Relaxed structures: Pd8Sb3 with Ga on 1 of 12 Sb sites

The cell and atoms relaxed within their starting symmetry. The learned potential PET-MAD chose the sites of any additives.

The crystal (GaPd32Sb11), relaxed in r2SCAN:
{"group": "R-3", "cell": {"a": 7.637, "c": 43.243}, "sites": [["Ga", "3a", 0, 0, 0], ["Pd", "6c", 0, 0, 0.0598], ["Pd", "6c", 0, 0, 0.2184], ["Pd", "6c", 0, 0, 0.2816], ["Pd", "6c", 0, 0, 0.4382], ["Pd", "18f", 0.0011, 0.2597, 0.6154], ["Pd", "18f", 0.0017, 0.6324, 0.6491], ["Pd", "18f", 0.0028, 0.7428, 0.1142], ["Pd", "18f", 0.0063, 0.6436, 0.851], ["Sb", "3b", 0, 0, 0.5], ["Sb", "6c", 0, 0, 0.1572], ["Sb", "6c", 0, 0, 0.3422], ["Sb", "18f", 0.0027, 0.321, 0.749]]}
